Relaxed structures from a DFT study of a free-standing 0.63 nm diameter [110] nanowire of Ta (Im-3m); 8 atoms per repeat

They can include metastable forms, forms that only their symmetry keeps from distorting, and reference structures, such as a clean host or a free molecule. Many lattices were held, and may come from another functional.

A wire (8 Ta atoms), relaxed in PBEsol:
8
Lattice="4.6793 0 0 0 16.5 0 0 -8.25 14.2894" pbc="T F F"
Ta 2.34 3.431 5.828
Ta 0 4.819 5.827
Ta 0 2.068 6.343
Ta 2.34 6.182 6.343
Ta 2.34 2.068 7.946
Ta 0 6.182 7.946
Ta 0 3.431 8.462
Ta 2.34 4.819 8.462

A wire (8 Ta atoms, net moment 0.4 μB), relaxed in r2SCAN:
8
Lattice="4.6793 0 0 0 16.5 0 0 -8.25 14.2894" pbc="T F F"
Ta 2.34 3.407 5.876
Ta 0 4.843 5.877
Ta 0 1.967 6.326
Ta 2.34 6.283 6.326
Ta 2.34 1.968 7.963
Ta 0 6.282 7.963
Ta 0 3.407 8.413
Ta 2.34 4.843 8.413
